Relaxed surfaces of Sc5Se8 (C2/m)

Miller indices refer to the conventional cell with roughly a = 12.8 Å, b = 7.7 Å, c = 9.1 Å, beta = 133.4°. A slab's termination, or an adsorbate's site, needn't be the most stable one. Unless it was free, the lattice is the bulk crystal's, which may come from another functional.

A (31-2) slab with Sc2Se8 beyond the crystal's formula (17 Sc and 32 Se atoms), relaxed in r2SCAN+rVV10:
49
Lattice="7.6392 0 0 -1.9647 11.8146 0 0 0 28.726" pbc="T T F"
Se 0.128 8.276 7.435
Se 3.663 8.271 7.395
Sc 5.71 9.766 8.22
Se 1.221 0.276 8.53
Se 6.476 0.262 8.484
Se 1.912 9.38 8.546
Se 1.851 5.535 9.156
Se 5.665 5.453 9.198
Sc -0.116 7.04 9.904
Sc 3.807 7.067 9.876
Se 5.678 9.018 10.65
Sc -1.963 11.805 10.934
Se 3.802 2.678 10.97
Se -0.101 2.658 11.079
Sc 1.892 4.363 11.52
Sc 5.616 4.425 11.765
Se -0.016 6.217 12.389
Se 3.687 6.281 12.39
Se 3.726 11.791 12.7
Se 1.816 0.012 12.827
Sc 3.798 1.783 13.445
Sc -0.12 1.869 13.683
Se 1.884 3.538 14.184
Se 5.612 3.533 14.237
Sc 1.823 6.193 14.363
Se 1.761 8.848 14.542
Se 5.672 8.852 14.489
Sc 3.765 10.517 15.043
Sc -0.153 10.602 15.281
Se 3.794 0.559 15.899
Se -0.081 0.595 16.026
Se -0.041 6.105 16.336
Se 3.661 6.169 16.337
Sc 5.668 7.96 16.961
Sc 1.753 8.023 17.206
Se 3.746 9.727 17.647
Sc 5.608 0.581 17.792
Se -0.157 9.708 17.756
Se 5.606 3.367 18.076
Sc -0.162 5.318 18.849
Sc 3.761 5.346 18.822
Se 5.619 6.932 19.528
Se 1.794 6.851 19.57
Se 4.389 0.295 20.196
Se 6.773 0.309 20.242
Se 1.733 3.006 20.18
Sc 5.574 2.62 20.506
Se -0.018 4.115 21.331
Se 3.517 4.109 21.291

A (31-2) slab with ScSe14 beyond the crystal's formula (26 Sc and 54 Se atoms), relaxed in r2SCAN+rVV10:
80
Lattice="11.9769 0 0 2.5063 15.0714 0 0 0 28.7686" pbc="T T F"
Se 13.78 14.436 7.119
Se 12.136 12.81 7.503
Se 10.711 13.965 9.035
Se 10.305 9.997 9.129
Se 11.225 2.626 9.216
Se 1.966 7.806 9.183
Se 9.583 5.847 9.38
Sc 13.151 15.013 9.609
Sc 11.343 7.837 10.019
Sc 12.106 11.662 10.116
Se 0.857 1.442 10.396
Se 1.308 5.982 10.53
Se 1.754 9.489 10.847
Se 2.287 13.044 10.778
Se 10.177 4.093 10.865
Se 7.789 12.445 10.938
Se 5.914 1.008 11.047
Se 6.492 4.786 10.974
Se 7.012 8.698 10.986
Sc 9.091 10.285 11.613
Sc 8.216 6.628 11.667
Sc 7.703 2.652 11.794
Sc 9.745 13.928 11.883
Se 9.445 0.655 12.031
Se 10.503 7.931 12.45
Se 11.163 11.774 12.463
Sc 14.422 14.938 12.643
Se 3.263 3.36 12.781
Sc 13.192 7.581 12.8
Se 4.509 10.888 12.78
Se 5.108 14.763 12.777
Se 3.868 7.178 12.904
Sc 6.498 12.508 13.217
Sc 5.258 4.945 13.308
Sc 4.696 1.281 13.489
Sc 5.949 8.815 13.493
Se 7.402 6.564 14.147
Se 8.06 10.392 14.124
Se 6.858 2.865 14.235
Se 8.632 14.139 14.239
Se 12.182 1.857 14.533
Se 12.914 5.655 14.53
Se 13.486 9.402 14.645
Se 14.144 13.23 14.622
Sc 2.367 3.441 15.28
Sc 3.621 10.978 15.276
Sc 4.312 14.849 15.461
Sc 3.071 7.285 15.552
Se 5.701 12.615 15.864
Se 3.801 1.362 15.987
Se 4.462 5.031 15.992
Se 5.06 8.906 15.989
Sc 8.354 12.212 15.969
Sc 7.125 4.855 16.126
Se 10.384 8.02 16.306
Se 11.043 11.862 16.318
Se 9.595 4.067 16.737
Sc 11.801 5.865 16.886
Sc 11.337 2.07 16.975
Sc 13.33 13.166 17.102
Sc 12.455 9.508 17.155
Se 1.149 3.714 17.722
Se 1.78 7.348 17.83
Se 2.558 11.095 17.783
Se 3.078 15.007 17.795
Se 8.863 0.629 17.903
Se 7.815 10.304 17.921
Se 7.282 6.75 17.991
Se 8.262 13.812 18.239
Se 6.207 3.28 18.372
Sc 9.44 8.131 18.653
Sc 10.203 11.956 18.749
Sc 8.395 4.78 19.16
Se 11.963 13.947 19.389
Se 7.815 2.096 19.553
Se 11.241 9.796 19.639
Se 7.603 11.988 19.586
Se 10.835 5.828 19.734
Se 9.41 6.983 21.266
Se 7.767 5.357 21.649

A (31-2) slab with Sc4Se16 beyond the crystal's formula (34 Sc and 64 Se atoms), relaxed in r2SCAN+rVV10:
98
Lattice="11.9769 0 0 2.5063 15.0714 0 0 0 32.2913" pbc="T T F"
Se 10.76 13.572 8.991
Se 1.819 7.774 9.119
Se 10.134 9.791 9.127
Se 13.063 13.85 9.221
Se 9.566 5.593 9.49
Sc 11.209 7.63 10.027
Sc 11.858 11.392 10.076
Se 10.667 0.843 10.539
Se 1.295 5.943 10.516
Se 1.734 9.48 10.782
Se 7.701 12.297 10.84
Se 5.947 1.031 10.996
Se 6.343 4.803 10.959
Se 7.063 8.521 11.049
Se 10.047 4.197 11.372
Sc 9.021 10.133 11.68
Sc 9.583 13.819 11.683
Sc 7.665 2.782 11.777
Sc 8.301 6.385 11.78
Se 11.153 11.747 12.414
Se 9.343 0.501 12.465
Se 10.521 7.902 12.491
Se 3.273 3.354 12.733
Se 4.531 10.877 12.72
Se 5.08 14.748 12.721
Se 3.88 7.198 12.845
Sc 13.186 7.532 12.774
Sc 11.977 0.023 12.879
Sc 6.515 12.481 13.203
Sc 5.24 4.97 13.323
Sc 4.729 1.26 13.417
Sc 5.984 8.79 13.489
Se 8.622 14.078 14.118
Se 6.826 2.849 14.213
Se 7.364 6.52 14.235
Se 8.052 10.408 14.158
Se 12.273 1.94 14.516
Se 13.536 9.459 14.509
Se 0.966 5.73 14.641
Se 2.222 13.286 14.633
Sc 2.438 3.5 15.204
Sc 3.664 11.013 15.204
Sc 4.42 14.879 15.448
Sc 3.129 7.348 15.457
Se 5.699 12.643 15.891
Se 3.854 1.402 15.953
Se 4.429 5.09 15.987
Se 5.078 8.955 15.994
Sc 8.327 12.248 16.093
Sc 7.053 4.732 16.198
Se 9.019 0.506 16.339
Se 10.301 8.025 16.297
Se 10.95 11.89 16.304
Se 9.68 4.336 16.4
Sc 10.96 2.101 16.844
Sc 12.251 9.632 16.834
Sc 11.715 5.967 17.087
Sc 12.941 13.48 17.087
Se 1.181 3.694 17.659
Se 2.437 11.249 17.65
Se 1.843 7.521 17.782
Se 3.106 15.04 17.775
Se 7.328 6.571 18.133
Se 8.015 10.46 18.056
Se 8.554 14.131 18.078
Se 6.757 2.901 18.174
Sc 9.395 8.19 18.802
Sc 8.144 0.648 18.874
Sc 10.14 12.01 18.968
Sc 8.864 4.499 19.088
Sc 0.896 1.885 19.413
Se 11.499 9.781 19.446
Sc 2.193 9.448 19.517
Se 10.299 2.232 19.571
Se 10.849 6.103 19.572
Se 12.106 13.626 19.559
Se 3.53 1.408 19.827
Se 4.858 9.078 19.801
Se 4.226 5.233 19.877
Sc 7.078 10.595 20.511
Sc 7.714 14.197 20.514
Sc 5.796 3.161 20.608
Sc 6.358 6.847 20.612
Se 5.332 12.783 20.919
Se 8.316 8.459 21.242
Se 6.926 0.878 21.295
Se 9.037 12.177 21.332
Se 7.678 4.683 21.451
Se 1.668 7.5 21.509
Se 2.206 1.065 21.752
Se 2.107 11.036 21.775
Sc 3.521 5.588 22.215
Sc 4.17 9.35 22.264
Se 5.813 11.387 22.801
Se 2.316 3.13 23.07
Se 5.245 7.189 23.164
Se 1.583 9.206 23.172
Se 4.619 3.408 23.3

A (31-2) slab with Sc3Se14 beyond the crystal's formula (28 Sc and 54 Se atoms), relaxed in r2SCAN+rVV10:
82
Lattice="11.9769 0 0 2.5063 15.0714 0 0 0 28.7686" pbc="T T F"
Se 11.308 5.158 7.614
Se 1.228 6.303 8.512
Se 9.547 6.157 8.852
Se 2.948 14.964 9.046
Se 8.869 2.424 9.147
Se 10.145 10.018 9.179
Se 10.763 13.586 9.249
Sc 11.408 7.947 9.93
Sc 9.917 0.248 9.999
Sc 10.711 3.935 10.066
Sc 12.03 11.492 10.206
Se 1.6 9.315 10.498
Se 0.513 1.749 10.556
Se 2.425 13.281 10.657
Se 0.937 5.587 10.754
Se 6.5 4.817 10.964
Se 7.135 8.426 11.047
Se 7.651 12.305 10.989
Se 5.821 0.976 11.126
Sc 7.802 2.64 11.683
Sc 9.049 10.151 11.662
Sc 9.662 13.836 11.761
Sc 8.429 6.317 11.944
Se 9.939 4.177 12.443
Se 10.555 7.948 12.406
Se 9.278 0.426 12.505
Se 11.103 11.703 12.544
Sc 1.296 7.786 12.633
Sc 11.951 0.082 12.744
Se 3.281 3.295 12.737
Se 3.88 7.177 12.777
Se 4.503 10.877 12.785
Se 5.128 14.712 12.87
Sc 5.235 4.93 13.262
Sc 6.506 12.464 13.326
Sc 4.732 1.198 13.541
Sc 5.938 8.779 13.453
Se 6.804 2.817 14.2
Se 8.044 10.313 14.177
Se 7.336 6.559 14.281
Se 8.607 14.003 14.305
Se 0.962 5.791 14.463
Se 2.233 13.234 14.487
Se 12.236 1.905 14.568
Se 13.502 9.48 14.591
Sc 2.331 3.524 15.227
Sc 3.631 11.015 15.316
Sc 3.064 7.329 15.442
Sc 4.334 14.863 15.507
Se 4.441 5.082 15.899
Se 3.782 1.427 16.032
Sc 7.089 4.64 16.025
Se 5.067 8.916 15.984
Se 5.69 12.617 15.992
Sc 8.273 12.008 16.135
Se 10.443 8.09 16.224
Se 9.101 0.545 16.325
Se 9.762 4.296 16.264
Se 10.992 11.845 16.362
Sc 13.117 13.477 16.825
Sc 11.884 5.957 17.008
Sc 11.238 2.082 17.086
Sc 12.497 9.642 17.107
Se 1.242 3.746 17.643
Se 2.434 11.367 17.721
Se 1.919 7.488 17.78
Se 3.069 14.976 17.804
Se 8.632 14.206 18.014
Se 7.145 6.512 18.112
Se 6.55 2.973 18.213
Se 7.97 10.478 18.271
Sc 9.516 8.301 18.563
Sc 8.329 0.787 18.702
Sc 9.122 4.474 18.769
Sc 10.138 11.847 18.838
Se 10.783 6.207 19.52
Se 10.171 2.298 19.622
Se 11.401 9.776 19.59
Se 6.621 4.829 19.723
Se 11.999 13.637 19.916
Se 8.341 13.49 20.257
Se 10.238 14.635 21.154

A (31-2) slab with ScSe8 beyond the crystal's formula (26 Sc and 48 Se atoms), relaxed in r2SCAN+rVV10:
74
Lattice="11.9769 0 0 2.5063 15.0714 0 0 0 25.2033" pbc="T T F"
Se 10.264 10.232 7.457
Se 10.303 5.581 8.093
Se 11.708 14.063 8.064
Sc 11.353 8.07 8.22
Se 9.862 2.192 8.275
Se 13.938 13.462 8.607
Se 1.677 9.188 8.684
Sc 12.231 11.389 8.711
Se 12.599 5.627 8.767
Se 12.088 1.918 8.929
Se 7.806 12.477 9.237
Se 6.141 1.007 9.334
Se 6.782 4.714 9.282
Se 7.203 8.492 9.305
Sc 9.063 10.271 9.924
Sc 7.996 2.611 10.218
Sc 8.557 6.476 10.171
Sc 9.843 13.823 10.16
Se 10.621 8.114 10.719
Sc 12.571 3.817 10.803
Sc 1.302 7.754 10.845
Sc 14.405 14.981 10.796
Se 11.14 11.696 10.946
Se 3.222 3.39 10.979
Se 3.88 7.132 10.999
Se 4.483 10.886 10.982
Se 5.061 14.716 10.973
Se 9.273 0.432 11.417
Se 9.935 4.294 11.396
Sc 4.638 1.189 11.483
Sc 5.328 5.03 11.481
Sc 6.449 12.442 11.477
Sc 5.927 8.818 11.655
Se 7.996 10.391 12.399
Se 6.665 2.819 12.501
Se 7.315 6.585 12.49
Se 8.546 14.105 12.51
Se 0.398 1.903 12.702
Se 1.023 5.688 12.693
Se 2.254 13.208 12.713
Se 1.573 9.403 12.805
Sc 3.642 10.975 13.548
Sc 2.425 3.533 13.72
Sc 3.121 7.351 13.727
Sc 4.241 14.763 13.722
Se 9.105 0.428 13.807
Se 9.767 4.29 13.786
Se 3.841 1.332 14.225
Se 4.508 5.078 14.23
Se 5.087 8.907 14.221
Se 5.689 12.661 14.204
Se 10.406 8.098 14.257
Sc 6.468 0.905 14.4
Sc 7.141 4.813 14.407
Sc 8.267 12.04 14.358
Se 10.925 11.68 14.485
Sc 11.044 2.111 14.985
Sc 11.703 5.971 15.043
Sc 12.989 13.318 15.033
Sc 12.483 9.523 15.279
Se 0.281 0.008 15.921
Se 0.922 3.715 15.869
Se 2.366 11.301 15.898
Se 1.763 7.316 15.966
Se 6.952 2.804 16.274
Se 8.947 14.167 16.436
Sc 9.315 8.404 16.493
Se 7.892 10.606 16.519
Se 7.608 6.332 16.596
Se 9.178 2.53 16.928
Sc 10.193 11.724 16.984
Se 9.838 5.73 17.14
Se 11.243 14.212 17.11
Se 11.283 9.562 17.746

A (31-2) slab with Sc4Se18 beyond the crystal's formula (24 Sc and 50 Se atoms), relaxed in r2SCAN+rVV10:
74
Lattice="11.9769 0 0 2.5063 15.0714 0 0 0 28.7686" pbc="T T F"
Se 1.723 6.492 9.128
Se 10.215 9.824 9.223
Se 9.598 5.712 9.342
Sc 11.306 7.515 10
Se 11.776 13.032 10.096
Se 11.9 1.648 10.241
Se 1.765 8.634 10.157
Se 9.543 1.312 10.383
Se 14.047 13.078 10.622
Sc 10.87 4.01 10.722
Se 7.957 12.361 10.921
Se 11.449 10.807 10.98
Se 6.091 1.064 11.101
Se 6.459 4.693 11.101
Se 1.144 5.371 11.142
Se 6.969 8.415 11.058
Sc 8.847 10.008 11.625
Sc 8.34 6.331 11.831
Sc 9.706 14.008 11.88
Sc 7.774 2.787 12.209
Se 10.573 7.995 12.451
Sc 2.556 14.928 12.485
Se 5.173 14.703 12.628
Se 9.332 0.557 12.73
Se 4.544 10.842 12.713
Se 3.322 3.346 12.804
Sc 1.288 7.655 12.757
Se 9.841 4.318 12.959
Se 3.858 7.16 12.953
Sc 6.508 12.447 13.171
Sc 5.241 4.966 13.427
Sc 4.688 1.253 13.513
Sc 5.919 8.765 13.555
Se 8.111 10.335 14.153
Se 8.636 14.05 14.218
Se 0.389 1.886 14.264
Se 7.343 6.557 14.294
Se 6.674 2.836 14.505
Se 2.227 13.237 14.474
Se 12.911 5.743 14.55
Se 13.436 9.459 14.616
Sc 3.651 11.028 15.213
Sc 2.375 3.469 15.256
Sc 4.328 14.827 15.341
Sc 3.061 7.346 15.598
Se 9.199 0.404 15.81
Se 5.711 12.633 15.816
Se 3.741 1.376 15.965
Se 9.708 4.165 16.038
Sc 8.281 12.139 16.011
Se 4.397 5.09 16.14
Se 5.026 8.951 16.056
Sc 7.013 4.865 16.284
Se 10.973 11.799 16.317
Sc 11.266 1.935 16.56
Sc 11.84 5.785 16.889
Sc 13.207 13.463 16.937
Sc 12.699 9.786 17.144
Se 8.425 14.423 17.627
Se 0.604 0.029 17.667
Se 0.972 3.658 17.668
Se 2.601 11.378 17.71
Se 1.613 7.432 17.848
Se 10.097 8.986 17.788
Sc 8.17 0.712 18.047
Se 7.499 6.715 18.147
Se 9.497 3.41 18.385
Se 7.14 3.074 18.528
Se 7.804 11.159 18.612
Se 9.77 6.762 18.672
Sc 10.241 12.278 18.768
Se 11.948 14.081 19.426
Se 11.332 9.969 19.546
Se 7.846 13.301 19.64

A (31-2) slab with Se12 beyond the crystal's formula (30 Sc and 60 Se atoms), relaxed in r2SCAN+rVV10:
90
Lattice="11.9769 0 0 2.5063 15.0714 0 0 0 28.726" pbc="T T F"
Se 10.447 10.162 7.44
Se 9.875 5.557 7.81
Sc 11.368 7.721 8.18
Se 1.868 8.569 8.407
Se 11.914 13.443 8.543
Se 1.514 6.232 8.605
Se 6.563 4.878 9.131
Se 7.92 12.437 9.115
Se 6.269 1.084 9.246
Se 7.078 8.626 9.188
Se 11.685 11.112 9.211
Se 10.359 2.168 9.821
Sc 8.986 10.194 9.823
Se 10.477 4.527 9.927
Sc 8.368 6.539 9.942
Sc 7.888 2.884 10.071
Sc 9.736 13.969 10.114
Se 10.626 8.067 10.619
Se 12.347 14.167 10.718
Se 3.484 3.436 10.8
Sc 1.37 7.634 10.896
Se 5.298 14.874 10.9
Se 4.543 11.016 11.026
Se 4.002 7.296 11.092
Sc 6.577 12.623 11.421
Sc 5.408 5.089 11.476
Sc 4.89 1.31 11.598
Sc 6.019 8.915 11.73
Se 8.151 10.469 12.312
Se 6.939 2.945 12.445
Se 7.481 6.633 12.417
Se 8.722 14.11 12.475
Se 13.565 9.565 12.709
Se 1.069 5.844 12.785
Se 0.413 2.321 13.212
Sc 2.695 3.689 13.209
Sc 2.122 0.037 13.358
Se 2.335 13.682 13.351
Sc 3.68 11.111 13.518
Sc 3.154 7.456 13.693
Se 4.024 1.552 14.103
Se 5.719 12.768 14.084
Se 4.531 5.24 14.169
Se 5.122 9.059 14.234
Sc 8.254 12.187 14.339
Sc 7.126 4.792 14.387
Se 10.257 7.921 14.492
Se 8.849 0.356 14.623
Se 9.66 4.212 14.642
Se 10.848 11.74 14.557
Sc 12.226 9.524 15.033
Sc 11.699 5.869 15.208
Sc 10.751 1.871 15.368
Se 1.067 3.297 15.375
Sc 12.684 13.291 15.517
Se 2.99 14.659 15.514
Se 2.333 11.136 15.941
Se 1.814 7.415 16.017
Se 6.658 2.87 16.251
Se 7.899 10.347 16.309
Se 8.44 14.035 16.281
Se 7.229 6.511 16.414
Sc 9.361 8.065 16.996
Sc 7.983 0.599 17.128
Sc 9.971 11.891 17.25
Sc 8.803 4.356 17.304
Se 11.377 9.683 17.634
Se 10.836 5.964 17.7
Se 10.081 2.105 17.826
Sc 2.032 9.345 17.83
Se 11.895 13.543 17.926
Se 3.033 2.813 18.008
Se 4.754 8.913 18.107
Sc 5.643 3.011 18.612
Sc 7.491 14.096 18.655
Sc 7.011 10.441 18.784
Se 4.902 12.453 18.799
Sc 6.393 6.786 18.903
Se 5.02 14.812 18.905
Se 6.604 0.825 19.48
Se 3.694 5.868 19.515
Se 8.302 8.354 19.538
Se 7.46 4.542 19.611
Se 8.816 12.102 19.594
Se 1.889 10.747 20.121
Se 3.466 3.537 20.183
Se 1.534 8.411 20.319
Sc 4.011 9.259 20.546
Se 5.505 11.423 20.916
Se 4.932 6.818 21.286

A (31-2) slab with Se10 beyond the crystal's formula (30 Sc and 58 Se atoms), relaxed in r2SCAN+rVV10:
88
Lattice="11.9769 0 0 2.5063 15.0714 0 0 0 29.4481" pbc="T T F"
Se 7.568 10.689 6.95
Se 5.667 11.869 7.555
Se 4.663 10.587 9.217
Se 8.915 2.463 9.397
Se 9.521 6.155 9.413
Se 1.752 7.49 9.372
Sc 7.274 10.435 9.541
Se 10.767 13.705 9.455
Se 3.051 14.914 9.473
Se 10.074 10.038 9.553
Sc 9.982 0.339 10.313
Sc 10.711 4.04 10.298
Sc 11.199 7.817 10.319
Sc 11.978 11.675 10.368
Se 1.128 5.76 10.913
Se 1.625 9.298 10.938
Se 0.448 1.716 10.969
Se 2.321 13.268 11.051
Se 6.409 4.803 11.212
Se 7.722 12.29 11.297
Se 5.814 0.99 11.364
Se 7.173 8.596 11.391
Sc 7.764 2.664 11.923
Sc 8.428 6.248 11.965
Sc 9.709 13.974 12.013
Sc 9.244 10.197 12.268
Se 9.969 4.171 12.667
Se 9.256 0.486 12.802
Se 10.533 7.907 12.821
Se 11.295 11.796 12.758
Se 3.205 3.339 13.112
Se 3.863 7.199 13.145
Sc 13.187 7.511 13.119
Se 4.499 10.862 13.095
Sc 11.887 0.046 13.211
Se 5.074 14.705 13.197
Sc 5.217 4.923 13.544
Sc 6.424 12.496 13.652
Sc 4.668 1.253 13.785
Sc 5.927 8.779 13.86
Se 7.377 6.538 14.431
Se 6.798 2.833 14.454
Se 8.605 14.055 14.468
Se 8.031 10.358 14.59
Se 13.515 9.436 14.858
Se 12.242 1.889 14.994
Se 0.964 5.738 14.981
Se 14.169 13.255 15.017
Sc 3.642 11.015 15.588
Sc 2.395 3.469 15.663
Sc 3.145 7.298 15.796
Sc 4.352 14.871 15.904
Sc 7.153 4.676 16.237
Se 3.858 1.383 16.336
Se 4.495 5.089 16.251
Sc 8.359 12.282 16.329
Se 5.706 12.594 16.303
Se 5.071 8.932 16.353
Se 9.784 4.236 16.646
Se 11.014 11.886 16.627
Se 10.251 7.998 16.69
Se 9.071 0.551 16.781
Sc 12.302 9.597 17.18
Sc 11.837 5.82 17.435
Sc 11.276 2.058 17.525
Sc 13.118 13.545 17.483
Se 1.249 3.732 18.084
Se 2.396 11.198 18.057
Se 1.847 7.504 18.151
Se 3.16 14.99 18.236
Se 7.248 6.525 18.397
Se 6.615 3.006 18.479
Se 7.945 10.495 18.51
Se 8.442 14.034 18.535
Sc 8.329 0.683 19.15
Sc 9.058 4.383 19.135
Sc 9.568 8.118 19.08
Sc 10.347 11.976 19.129
Sc 2.295 9.358 19.908
Se 11.472 9.755 19.895
Se 6.518 4.879 19.975
Se 10.78 6.088 19.994
Se 12.025 13.639 20.035
Se 10.125 2.259 20.051
Se 7.817 12.303 20.076
Se 4.906 9.206 20.231
Se 3.902 7.925 21.893
Se 2.001 9.105 22.498

A (31-2) slab with Sc4Se12 beyond the crystal's formula (14 Sc and 28 Se atoms), relaxed in r2SCAN+rVV10:
42
Lattice="7.6392 0 0 -1.9647 11.8146 0 0 0 25.83" pbc="T T F"
Se -0.105 8.496 7.698
Se 3.564 8.636 7.717
Se 5.04 3.837 7.935
Se 6.445 2.079 7.983
Sc 5.612 10.017 8.493
Sc 1.645 10.171 8.706
Se 1.65 0.139 9.074
Se 5.672 0.217 9.386
Se 1.797 5.583 9.366
Se 5.587 5.535 9.61
Sc 0.002 7.355 10.118
Sc 3.558 7.394 10.129
Se 5.586 9.068 10.927
Se 1.758 9.12 11.012
Se 3.813 2.693 11.263
Sc -1.84 11.792 11.266
Se -0.098 2.636 11.444
Sc 1.88 4.411 11.728
Sc 5.603 4.434 12.137
Se -0.068 6.226 12.597
Se 3.654 6.273 12.643
Se 3.843 11.734 13.187
Se -0.074 11.782 13.233
Sc 3.859 1.759 13.693
Sc -0.058 1.782 14.102
Se 1.921 3.556 14.386
Se 5.648 3.5 14.567
Sc 1.698 6.216 14.564
Se 5.739 8.887 14.818
Se 1.911 8.94 14.903
Sc 3.939 10.613 15.701
Sc -0.144 10.653 15.712
Se 3.874 0.658 16.22
Se 3.789 5.976 16.444
Se 0.025 0.609 16.464
Se 0.173 6.054 16.756
Sc 5.852 7.836 17.124
Sc 1.885 7.99 17.337
Se 3.017 4.113 17.847
Se 4.422 2.356 17.895
Se 3.933 9.371 18.113
Se -0.037 9.512 18.132

A (31-2) slab with Se4 beyond the crystal's formula (15 Sc and 28 Se atoms), relaxed in r2SCAN+rVV10:
43
Lattice="7.6392 0 0 -1.9647 11.8146 0 0 0 25.9254" pbc="T T F"
Se 5.069 5.077 7.165
Se -0.108 2.583 7.567
Se 5.671 11.351 7.713
Se 1.818 11.259 7.825
Se -0.555 4.867 8.205
Sc 1.937 1.058 8.629
Sc 5.636 0.995 8.658
Se 3.815 3.002 8.867
Se -0.022 8.331 9.469
Se 3.763 8.214 9.571
Sc 4.022 5.564 9.652
Sc 5.71 10.001 10.05
Sc 1.824 10.035 10.259
Se 5.765 0.003 11.017
Se 1.868 0.081 11.003
Se 1.944 5.574 11.262
Se 5.675 5.63 11.555
Sc 0.037 7.442 11.938
Sc 3.716 7.511 12.29
Se 5.74 9.167 12.699
Se 1.817 9.171 12.756
Sc 0 0 12.963
Se -0.065 2.648 13.226
Se 3.858 2.644 13.169
Sc 1.958 4.304 13.635
Sc 5.638 4.373 13.987
Se 0 6.185 14.37
Se 3.731 6.24 14.663
Se 3.807 11.734 14.922
Se -0.09 11.812 14.908
Sc 3.85 1.78 15.666
Sc -0.036 1.813 15.876
Sc 1.652 6.25 16.273
Se 1.911 3.601 16.355
Se 5.697 3.483 16.457
Se 1.86 8.812 17.058
Sc 0.039 10.82 17.267
Sc 3.738 10.757 17.296
Se 6.23 6.948 17.721
Se 3.857 0.556 18.1
Se 0.004 0.463 18.212
Se 5.783 9.231 18.359
Se 0.605 6.737 18.76

A (31-2) slab with Se10 beyond the crystal's formula (30 Sc and 58 Se atoms), relaxed in r2SCAN+rVV10:
88
Lattice="7.6392 0 0 3.7098 23.6293 0 0 0 29.4481" pbc="T T F"
Se 9.414 16.444 7.222
Se 8.473 10.32 8.023
Se 6.929 11.956 8.814
Se 9.75 14.839 8.854
Se 7.718 8.416 9.226
Se 7.666 0.377 9.275
Se 3.772 8.372 9.473
Se 5.687 20.115 9.515
Se 9.398 20.054 9.521
Sc 9.52 17.284 9.658
Sc 5.648 9.911 10.227
Sc 3.745 21.532 10.341
Sc 7.497 21.691 10.358
Sc 2.103 10.067 10.52
Se 5.848 0.091 10.814
Se 3.986 11.913 10.766
Se 1.771 0.123 10.9
Se 7.684 11.922 11.06
Se 1.843 5.606 11.293
Se 7.553 17.442 11.349
Se 5.788 5.667 11.407
Se 3.716 17.503 11.478
Sc 3.772 7.278 11.987
Sc 5.684 19.166 12.188
Sc 7.7 7.274 12.265
Sc 9.395 19.248 12.345
Se 5.731 9.13 12.721
Se 1.908 9.078 12.831
Se 7.509 21.064 12.774
Sc 5.514 11.809 12.897
Se 3.746 20.941 12.859
Sc 7.545 0.042 13.124
Se 3.828 2.637 13.099
Se 5.602 14.5 13.129
Se 9.508 14.544 13.069
Se 7.559 2.644 13.161
Sc 1.937 4.332 13.576
Sc 7.591 16.151 13.722
Sc 5.631 4.423 13.797
Sc 3.707 16.233 13.945
Se 3.747 6.24 14.519
Se 7.624 6.151 14.615
Se 5.714 18.02 14.581
Se 9.45 18.048 14.633
Se 1.837 0.042 14.833
Se 3.722 11.774 14.815
Se 7.458 11.802 14.867
Se 9.424 23.582 14.93
Sc 9.464 13.589 15.503
Sc 3.83 1.77 15.651
Sc 5.581 13.672 15.726
Sc 7.525 1.861 15.872
Se 1.903 3.549 16.287
Se 5.634 3.556 16.349
Sc 1.917 6.151 16.324
Se 7.57 15.322 16.319
Se 3.663 15.278 16.379
Se 1.786 8.881 16.589
Sc 7.658 18.013 16.551
Se 3.624 20.744 16.617
Se 5.663 8.758 16.674
Se 7.44 20.692 16.727
Sc 3.777 10.574 17.103
Sc 5.471 22.548 17.183
Sc 7.487 10.656 17.26
Sc 9.399 22.544 17.461
Se 3.673 0.525 18.041
Se 9.455 12.319 17.97
Se 5.618 12.38 18.099
Se 7.619 0.587 18.155
Se 5.488 17.9 18.388
Se 7.691 6.069 18.548
Se 3.614 6.102 18.634
Se 9.185 17.909 18.682
Sc 3.43 19.755 18.928
Sc 5.674 8.132 19.09
Sc 1.788 8.29 19.107
Sc 7.524 19.911 19.221
Sc 3.652 12.538 19.79
Se 7.484 9.707 19.933
Se 3.773 9.769 19.927
Se 9.4 21.45 19.975
Se 1.795 5.816 20.173
Se 5.453 21.406 20.222
Se 3.421 14.983 20.594
Se 6.243 17.866 20.634
Se 4.699 19.502 21.425
Se 3.757 13.378 22.227

A (31-2) slab with Sc4Se10 beyond the crystal's formula (14 Sc and 26 Se atoms), relaxed in r2SCAN+rVV10:
40
Lattice="7.6392 0 0 -1.9647 11.8146 0 0 0 25.7326" pbc="T T F"
Se -0.143 2.768 7.591
Se 3.763 2.765 7.595
Se 1.799 6.746 7.624
Sc 1.812 4.156 8.463
Sc 5.629 4.274 8.495
Se 0.003 6.339 9.153
Se 3.592 6.347 9.157
Se 3.672 11.72 9.393
Se -0.148 11.757 9.517
Sc -0.137 1.627 10.101
Sc 3.768 1.622 10.111
Se 5.632 3.497 10.864
Se 1.814 3.421 10.952
Sc 1.795 6.095 11.31
Se 1.742 8.795 11.336
Se 5.639 8.827 11.26
Sc 3.721 10.543 11.727
Sc -0.172 10.626 11.936
Se 3.769 0.582 12.617
Se 7.518 0.624 12.624
Se -0.086 6.14 13.108
Se 3.663 6.182 13.115
Sc 5.639 7.953 13.797
Sc 1.747 8.035 14.006
Sc 5.637 0.669 14.422
Se 3.726 9.783 14.397
Se -0.171 9.752 14.472
Se 5.618 3.343 14.78
Se 1.8 3.267 14.869
Sc -0.07 5.137 15.632
Sc 3.664 5.142 15.621
Se 5.616 6.822 16.216
Se 1.796 6.859 16.34
Se 3.84 0.417 16.575
Se 7.429 0.425 16.58
Sc 1.803 2.49 17.238
Sc 5.62 2.608 17.27
Se 5.633 0.018 18.108
Se -0.064 3.996 18.141
Se 3.669 3.999 18.137
